Relaxed structures: Fd-3m YIr2(110) on F-43m GaSb(110)

2 cells of YIr2(110) on 3 of GaSb(110), with [001] along [1-1-2]; the film is strained by −0.4% and −0.4% in the plane and +0.5% along its normal. The learned potential PET-MAD placed the film on the substrate, for up to three pairs of terminations. DFT then relaxed up to 6 Å on each side of the interface, with the rest of the substrate held and the rest of the film rigid, and the same atoms of each slab alone.

The interface (33 Ga, 40 Ir, 33 Sb and 20 Y atoms), relaxed in r2SCAN+rVV10:
126
Lattice="4.3202 6.1097 0 -8.6404 6.1097 0 0 0 50.4" pbc="T T F"
Sb -2.166 1.736 7.664
Sb -6.486 7.846 7.664
Sb -2.166 7.846 7.664
Ga -0.007 0.458 8.444
Ga -4.328 6.568 8.444
Ga -0.007 6.568 8.444
Ga -2.155 3.026 10.001
Ga -6.476 9.136 10.001
Ga -2.156 9.136 10.001
Sb -4.317 4.568 10.129
Sb 0.003 4.568 10.129
Sb -4.317 10.677 10.129
Sb -2.157 1.552 12.236
Sb -6.477 7.662 12.236
Sb -2.157 7.662 12.236
Ga 0.003 0.015 12.272
Ga -4.317 6.124 12.272
Ga 0.003 6.124 12.272
Ga -2.16 3.055 14.418
Ga 2.16 3.055 14.418
Sb -4.32 4.582 14.418
Sb 0 4.582 14.418
Ga -2.16 9.165 14.418
Sb -4.32 10.692 14.418
Ga 0 0 16.578
Sb -2.16 1.527 16.578
Ga -4.32 6.11 16.578
Ga 0 6.11 16.578
Sb -6.48 7.637 16.578
Sb -2.16 7.637 16.578
Ga -2.16 3.055 18.738
Ga 2.16 3.055 18.738
Sb -4.32 4.582 18.738
Sb 0 4.582 18.738
Ga -2.16 9.165 18.738
Sb -4.32 10.692 18.738
Ga 0 0 20.898
Sb -2.16 1.527 20.898
Ga -4.32 6.11 20.898
Ga 0 6.11 20.898
Sb -6.48 7.637 20.898
Sb -2.16 7.637 20.898
Ga -2.16 3.055 23.058
Ga 2.16 3.055 23.058
Sb -4.32 4.582 23.058
Sb 0 4.582 23.058
Ga -2.16 9.165 23.058
Sb -4.32 10.692 23.058
Ga -0.055 0.105 25.101
Sb -6.444 7.577 25.165
Sb -2.094 7.641 25.224
Sb 2.063 7.633 25.168
Ga -0.003 6 25.311
Ga -4.253 6.123 25.264
Ga -2.117 9.476 27.089
Sb -4.396 10.788 27.181
Ga -2.361 2.97 27.356
Sb -0.021 4.236 27.381
Ga -6.361 9.008 27.353
Sb -4.267 4.836 27.663
Sb 1.672 7.275 29.293
Ga 4.046 5.762 29.554
Sb -6.305 7.618 29.723
Sb -1.943 9.212 29.682
Ga -2.64 6.188 29.773
Ga 0.351 4.522 29.959
Ir -4.847 5.309 30.377
Ir -0.443 1.919 30.766
Ir -0.56 6.924 30.824
Ir -4.437 9.774 30.908
Y -3.183 3.109 31.747
Ir 1.74 3.052 31.822
Y -7.456 5.904 32.127
Y 2.183 5.947 32.116
Ir -0.518 4.422 32.223
Ir -4.919 7.409 32.213
Ir -2.711 5.926 32.263
Y -2.194 8.834 32.5
Ir -0.496 2.149 33.469
Ir -4.864 5.101 33.464
Ir -0.492 6.629 33.55
Ir -4.902 9.697 33.548
Ir 1.667 7.472 34.721
Y -2.167 4.338 34.767
Y 1.1 4.388 34.778
Ir 3.815 5.926 34.806
Y -6.494 7.461 34.761
Y -3.293 7.354 34.903
Ir -0.488 8.959 34.872
Ir -2.7 10.514 34.856
Ir -0.527 2.089 36.144
Ir -4.847 5.144 36.144
Ir -0.529 6.672 36.145
Ir -4.85 9.727 36.145
Y -3.229 2.856 37.482
Ir 1.633 2.856 37.483
Ir -0.535 4.379 37.482
Y -7.55 5.91 37.482
Ir -2.687 5.91 37.483
Y 2.169 5.908 37.481
Ir -4.856 7.434 37.482
Y -2.151 8.963 37.481
Ir -0.532 2.08 38.837
Ir -4.852 5.135 38.837
Ir -0.521 6.677 38.837
Ir -4.841 9.732 38.837
Y -2.14 4.383 40.071
Y 1.092 4.372 40.069
Ir 3.796 5.907 40.143
Y -6.46 7.438 40.071
Y -3.228 7.427 40.069
Ir 1.635 7.434 40.139
Ir -0.524 8.962 40.143
Ir -2.685 10.489 40.139
Ir -0.571 2.019 41.576
Ir -4.891 5.074 41.576
Ir -0.477 6.738 41.576
Ir -4.797 9.793 41.576
Ir 1.639 2.845 42.556
Ir -0.519 4.376 42.555
Ir -2.681 5.899 42.556
Ir -4.839 7.431 42.555
Y -3.128 2.982 42.737
Y 2.088 5.778 42.728
Y -7.449 6.037 42.737
Y -2.232 8.833 42.728

The strained slab of Fd-3m YIr2(110) alone (40 Ir and 20 Y atoms), relaxed in r2SCAN+rVV10:
60
Lattice="4.3202 6.1097 0 -8.6404 6.1097 0 0 0 25.6" pbc="T T F"
Ir -0.588 2.023 6.915
Ir -4.908 5.077 6.915
Ir -0.47 6.774 6.916
Ir -4.789 9.828 6.916
Y -3.178 2.942 7.874
Y 2.121 5.856 7.875
Y -7.499 5.997 7.873
Y -2.198 8.911 7.877
Ir 1.631 2.872 8.107
Ir -0.527 4.399 8.107
Ir -2.689 5.927 8.107
Ir -4.848 7.454 8.107
Ir -0.543 2.088 9.454
Ir -4.863 5.144 9.454
Ir -0.515 6.708 9.455
Ir -4.835 9.763 9.455
Y -2.155 4.394 10.694
Y 1.093 4.405 10.696
Ir 3.789 5.926 10.735
Y -6.475 7.449 10.694
Y -3.227 7.46 10.696
Ir 1.63 7.456 10.739
Ir -0.531 8.981 10.735
Ir -2.69 10.51 10.739
Ir -0.529 2.109 12.096
Ir -4.849 5.163 12.096
Ir -0.532 6.692 12.096
Ir -4.852 9.747 12.096
Y -3.232 2.875 13.434
Ir 1.63 2.875 13.435
Ir -0.538 4.399 13.434
Y -7.552 5.93 13.434
Ir -2.69 5.93 13.435
Y 2.166 5.928 13.433
Ir -4.858 7.453 13.434
Y -2.154 8.982 13.433
Ir -0.534 2.1 14.789
Ir -4.854 5.155 14.789
Ir -0.523 6.697 14.789
Ir -4.844 9.752 14.789
Y -2.142 4.403 16.023
Y 1.089 4.392 16.021
Y -3.231 7.447 16.021
Y -6.463 7.458 16.023
Ir 3.793 5.927 16.095
Ir 1.632 7.453 16.091
Ir -0.527 8.982 16.095
Ir -2.688 10.508 16.091
Ir -0.574 2.039 17.528
Ir -4.894 5.094 17.528
Ir -0.479 6.758 17.527
Ir -4.8 9.812 17.527
Ir 1.636 2.864 18.507
Ir -0.521 4.396 18.507
Ir -2.684 5.919 18.507
Ir -4.842 7.451 18.507
Y -3.131 3.002 18.689
Y 2.085 5.798 18.68
Y -7.451 6.057 18.689
Y -2.235 8.853 18.68

The interface (33 Ga, 40 Ir, 33 Sb and 20 Y atoms), relaxed in r2SCAN+rVV10:
126
Lattice="4.3202 6.1097 0 -8.6404 6.1097 0 0 0 50.4" pbc="T T F"
Sb -2.166 1.736 7.197
Sb -6.486 7.846 7.197
Sb -2.166 7.846 7.197
Ga -0.007 0.458 7.976
Ga -4.328 6.568 7.976
Ga -0.007 6.568 7.976
Ga -2.155 3.026 9.534
Ga -6.476 9.136 9.534
Ga -2.156 9.136 9.534
Sb -4.317 4.568 9.662
Sb 0.003 4.568 9.662
Sb -4.317 10.677 9.662
Ga 0.003 0.015 11.805
Sb -2.157 1.552 11.769
Ga -4.317 6.124 11.805
Ga 0.003 6.124 11.805
Sb -6.477 7.662 11.769
Sb -2.157 7.662 11.769
Ga -2.16 3.055 13.951
Ga 2.16 3.055 13.951
Sb -4.32 4.582 13.951
Sb 0 4.582 13.951
Ga -2.16 9.165 13.951
Sb -4.32 10.692 13.951
Ga 0 0 16.111
Sb -2.16 1.527 16.111
Ga -4.32 6.11 16.111
Ga 0 6.11 16.111
Sb -6.48 7.637 16.111
Sb -2.16 7.637 16.111
Ga -2.16 3.055 18.271
Ga 2.16 3.055 18.271
Sb -4.32 4.582 18.271
Sb 0 4.582 18.271
Ga -2.16 9.165 18.271
Sb -4.32 10.692 18.271
Ga 0 0 20.431
Sb -2.16 1.527 20.431
Ga -4.32 6.11 20.431
Ga 0 6.11 20.431
Sb -6.48 7.637 20.431
Sb -2.16 7.637 20.431
Ga -2.16 3.055 22.591
Ga 2.16 3.055 22.591
Sb -4.32 4.582 22.591
Sb 0 4.582 22.591
Ga -2.16 9.165 22.591
Sb -4.32 10.692 22.591
Ga -4.306 6.218 24.636
Ga -0.059 6.186 24.675
Ga -4.326 12.208 24.741
Sb -6.488 7.634 24.759
Sb 2.145 7.627 24.757
Sb -2.192 7.757 24.878
Sb 0.128 4.434 26.645
Ga -2.205 3.279 26.722
Sb -4.465 4.631 26.724
Sb -4.314 10.67 26.909
Ga -6.405 8.966 27.074
Ga -2.165 9.143 27.311
Ga -0.219 0.252 28.83
Ga 0.283 5.821 28.8
Sb -2.22 6.863 28.78
Sb -2.767 2.621 29.234
Ga -4.82 5.283 29.257
Sb -6.183 7.951 29.677
Ir -1.93 9.237 29.99
Ir 2.136 6.33 30.221
Ir 0.306 0.986 31.121
Y -4.374 10.306 31.21
Ir -3.945 4.018 31.294
Y 0.783 3.973 31.434
Ir -6.118 5.61 31.392
Y -0.305 7.237 31.439
Y -3.584 7.106 31.492
Ir -1.756 2.559 31.62
Ir -1.804 9.528 32.732
Ir -1.937 4.854 32.791
Ir 2.558 6.392 32.788
Ir -6.253 7.874 32.781
Ir 2.503 4.104 34.021
Ir 0.32 5.635 34
Y -7.798 5.655 34.016
Ir -1.817 7.192 34.042
Ir -4.007 8.733 33.962
Y -3.463 2.571 34.106
Y -0.203 2.581 34.133
Y -4.562 5.627 34.082
Ir -1.834 4.894 35.405
Ir 2.45 6.415 35.39
Ir -6.13 7.933 35.405
Ir -1.857 9.496 35.352
Ir 0.318 1.073 36.728
Ir -1.844 2.591 36.729
Ir -4.003 4.128 36.728
Y 0.856 4.12 36.728
Ir -6.164 5.646 36.729
Y -3.465 7.175 36.728
Y -0.223 7.178 36.727
Y -4.543 10.233 36.727
Ir 2.475 6.401 38.03
Ir -1.845 9.456 38.03
Ir -1.836 4.889 38.086
Ir -6.157 7.944 38.086
Y -3.464 2.586 39.371
Y -0.204 2.613 39.371
Ir 2.493 4.116 39.417
Y -7.785 5.641 39.371
Y -4.524 5.668 39.371
Ir 0.315 5.654 39.42
Ir -1.827 7.171 39.417
Ir -4.005 8.709 39.42
Ir 2.481 6.411 40.645
Ir -1.839 9.466 40.645
Ir -1.794 4.942 40.862
Ir -6.114 7.997 40.862
Ir 0.33 1.061 41.888
Ir -1.833 2.591 41.887
Ir -3.991 4.116 41.888
Ir -6.154 5.646 41.887
Y 0.819 4.051 42.116
Y -3.501 7.105 42.116
Y -0.118 7.314 42.216
Y -4.438 10.369 42.216
Ir 2.41 6.288 43.189
Ir -1.91 9.343 43.189

The strained slab of Fd-3m YIr2(110) alone (40 Ir and 20 Y atoms), relaxed in r2SCAN+rVV10:
60
Lattice="4.3202 6.1097 0 -8.6404 6.1097 0 0 0 26.88" pbc="T T F"
Ir 2.357 6.263 6.976
Ir -1.963 9.318 6.976
Y -0.132 7.325 7.945
Y -4.452 10.38 7.945
Y 0.809 4.073 8.11
Y -3.511 7.128 8.11
Ir 0.292 1.057 8.258
Ir -1.863 2.581 8.257
Ir -4.028 4.112 8.258
Ir -6.183 5.635 8.257
Ir -1.842 4.907 9.372
Ir -6.162 7.962 9.372
Ir 2.459 6.408 9.521
Ir -1.861 9.463 9.521
Y -3.491 2.578 10.787
Y -0.24 2.593 10.782
Ir 2.47 4.118 10.767
Y -7.811 5.633 10.787
Y -4.56 5.648 10.782
Ir 0.296 5.657 10.768
Ir -1.85 7.173 10.767
Ir -4.024 8.712 10.768
Ir -1.874 4.862 12.076
Ir 2.468 6.422 12.112
Ir -6.194 7.917 12.076
Ir -1.852 9.477 12.112
Ir 0.297 1.069 13.448
Ir -1.865 2.587 13.449
Ir -4.024 4.124 13.448
Y 0.835 4.116 13.448
Ir -6.185 5.642 13.449
Y -3.486 7.171 13.448
Y -0.243 7.174 13.447
Y -4.564 10.229 13.447
Ir 2.454 6.397 14.75
Ir -1.866 9.452 14.75
Ir -1.857 4.885 14.806
Ir -6.178 7.94 14.806
Y -3.485 2.582 16.091
Y -0.225 2.609 16.091
Ir 2.472 4.112 16.137
Y -7.805 5.637 16.091
Ir 0.294 5.65 16.14
Y -4.545 5.664 16.091
Ir -1.848 7.167 16.137
Ir -4.026 8.705 16.14
Ir 2.461 6.407 17.365
Ir -1.86 9.461 17.365
Ir -1.815 4.938 17.582
Ir -6.135 7.993 17.582
Ir 0.309 1.057 18.609
Ir -1.854 2.587 18.607
Ir -4.012 4.112 18.609
Ir -6.174 5.642 18.607
Y 0.798 4.046 18.836
Y -3.522 7.101 18.836
Y -0.139 7.31 18.936
Y -4.459 10.365 18.936
Ir 2.389 6.284 19.909
Ir -1.931 9.339 19.909

The interface (33 Ga, 40 Ir, 33 Sb and 20 Y atoms), relaxed in r2SCAN+rVV10:
126
Lattice="4.3202 6.1097 0 -8.6404 6.1097 0 0 0 50.4" pbc="T T F"
Sb -2.166 1.736 7.227
Sb -6.486 7.846 7.227
Sb -2.166 7.846 7.227
Ga -0.007 0.458 8.007
Ga -4.328 6.568 8.007
Ga -0.007 6.568 8.007
Ga -2.155 3.026 9.565
Ga -6.476 9.136 9.565
Ga -2.156 9.136 9.565
Sb -4.317 4.568 9.693
Sb 0.003 4.568 9.693
Sb -4.317 10.677 9.693
Ga 0.003 0.015 11.836
Sb -2.157 1.552 11.8
Ga -4.317 6.124 11.836
Ga 0.003 6.124 11.836
Sb -6.477 7.662 11.8
Sb -2.157 7.662 11.8
Ga -2.16 3.055 13.982
Ga 2.16 3.055 13.982
Sb -4.32 4.582 13.982
Sb 0 4.582 13.982
Ga -2.16 9.165 13.982
Sb -4.32 10.692 13.982
Ga 0 0 16.142
Sb -2.16 1.527 16.142
Ga -4.32 6.11 16.142
Ga 0 6.11 16.142
Sb -6.48 7.637 16.142
Sb -2.16 7.637 16.142
Ga -2.16 3.055 18.302
Ga 2.16 3.055 18.302
Sb -4.32 4.582 18.302
Sb 0 4.582 18.302
Ga -2.16 9.165 18.302
Sb -4.32 10.692 18.302
Ga 0 0 20.462
Sb -2.16 1.527 20.462
Ga -4.32 6.11 20.462
Ga 0 6.11 20.462
Sb -6.48 7.637 20.462
Sb -2.16 7.637 20.462
Ga -2.16 3.055 22.622
Ga 2.16 3.055 22.622
Sb -4.32 4.582 22.622
Sb 0 4.582 22.622
Ga -2.16 9.165 22.622
Sb -4.32 10.692 22.622
Ga -4.298 6.162 24.715
Ga 0.018 6.168 24.75
Sb -6.519 7.579 24.713
Sb -2.117 1.559 24.844
Sb -2.144 7.685 24.815
Ga -4.348 12.16 24.81
Sb -4.272 4.641 26.836
Sb 0.067 4.652 26.925
Ga -6.563 9.039 26.865
Sb -4.383 10.514 26.904
Ga -2.143 3.108 27.043
Ga -2.07 9.197 27.012
Sb -6.699 7.344 28.855
Ga -4.29 6.007 29.031
Ga 0.611 6.101 29.095
Sb -2.147 7.743 29.235
Ga -4.661 11.608 29.258
Sb -2.137 2.416 29.688
Ir 2.158 5.977 30.991
Ir -0.17 7.456 31.055
Y -4.843 7.731 31.32
Y 0.411 1.417 31.434
Y -4.124 4.328 31.401
Y -0.665 4.611 31.437
Ir -2.32 9.144 31.467
Ir -4.377 10.658 31.524
Ir -2.349 2.109 32.627
Ir 2.042 3.903 32.617
Ir -6.604 5.282 32.716
Ir -2.19 6.84 32.667
Ir -0.127 2.979 33.931
Ir -2.312 4.47 33.887
Ir -4.398 6.075 33.939
Ir -6.533 7.642 33.9
Y 0.449 6.076 33.964
Y -0.651 9.072 34.036
Y 3.67 6.075 34.052
Y -3.89 9.088 34.09
Ir -2.276 2.219 35.275
Ir 2.034 3.803 35.26
Ir -6.576 5.326 35.299
Ir -2.228 6.79 35.272
Y 0.437 1.475 36.641
Y -3.883 4.53 36.641
Y -0.641 4.532 36.642
Ir 2.053 6.056 36.643
Y -4.961 7.587 36.642
Ir -0.099 7.587 36.643
Ir -2.267 9.11 36.643
Ir -4.419 10.642 36.643
Ir -2.259 2.238 37.975
Ir 2.059 3.767 37.975
Ir -6.579 5.293 37.975
Ir -2.261 6.822 37.975
Ir -0.096 3 39.354
Ir -2.26 4.529 39.357
Ir -4.417 6.055 39.354
Y 0.438 6.054 39.361
Y 3.68 6.059 39.359
Ir -6.58 7.584 39.357
Y -3.882 9.109 39.361
Y -0.64 9.113 39.359
Ir -2.253 2.249 40.623
Ir 2.057 3.752 40.628
Ir -6.574 5.304 40.623
Ir -2.263 6.807 40.628
Ir 2.066 6.055 41.972
Ir -0.09 7.579 41.962
Ir -2.254 9.11 41.972
Ir -4.41 10.633 41.962
Y 0.389 1.397 42.194
Y -3.931 4.452 42.194
Y -0.584 4.599 42.195
Y -4.904 7.654 42.195
Ir -2.182 2.329 43.162
Ir 2.005 3.672 43.164
Ir -6.502 5.384 43.162
Ir -2.315 6.726 43.164

The strained slab of Fd-3m YIr2(110) alone (40 Ir and 20 Y atoms), relaxed in r2SCAN+rVV10:
60
Lattice="4.3202 6.1097 0 -8.6404 6.1097 0 0 0 25.6" pbc="T T F"
Y 0.363 1.363 6.952
Y -3.958 4.417 6.952
Y -0.55 4.655 6.952
Ir 2.068 6.064 7.025
Ir -0.093 7.59 7.024
Y -4.869 7.71 6.952
Ir -2.252 9.119 7.025
Ir -4.414 10.644 7.024
Ir -2.234 2.274 8.11
Ir 2.046 3.744 8.111
Ir -6.554 5.329 8.11
Ir -2.274 6.799 8.111
Ir -0.094 3.01 9.492
Ir -2.256 4.536 9.493
Ir -4.415 6.065 9.492
Ir -6.576 7.591 9.493
Y 0.453 6.075 9.573
Y 3.677 6.053 9.573
Y -3.868 9.13 9.573
Y -0.643 9.108 9.573
Ir -2.276 2.216 10.776
Ir 2.086 3.802 10.777
Ir -6.596 5.271 10.776
Ir -2.234 6.857 10.777
Y 0.442 1.482 12.171
Y -3.879 4.537 12.171
Y -0.637 4.54 12.172
Ir 2.058 6.063 12.172
Y -4.957 7.594 12.172
Ir -0.094 7.594 12.173
Ir -2.263 9.117 12.172
Ir -4.415 10.649 12.173
Ir -2.254 2.245 13.504
Ir 2.063 3.774 13.505
Ir -6.574 5.3 13.504
Ir -2.257 6.829 13.505
Ir -0.092 3.007 14.883
Ir -2.255 4.536 14.886
Ir -4.412 6.062 14.883
Y 0.443 6.061 14.89
Y 3.685 6.066 14.889
Ir -6.575 7.591 14.886
Y -3.877 9.116 14.89
Y -0.636 9.12 14.889
Ir -2.249 2.256 16.152
Ir 2.062 3.759 16.157
Ir -6.569 5.311 16.152
Ir -2.259 6.814 16.157
Ir 2.071 6.062 17.501
Ir -0.085 7.585 17.491
Ir -2.249 9.117 17.501
Ir -4.405 10.64 17.491
Y 0.394 1.404 17.724
Y -3.927 4.459 17.724
Y -0.579 4.606 17.724
Y -4.899 7.661 17.724
Ir -2.177 2.336 18.692
Ir 2.01 3.679 18.693
Ir -6.497 5.391 18.692
Ir -2.311 6.733 18.693
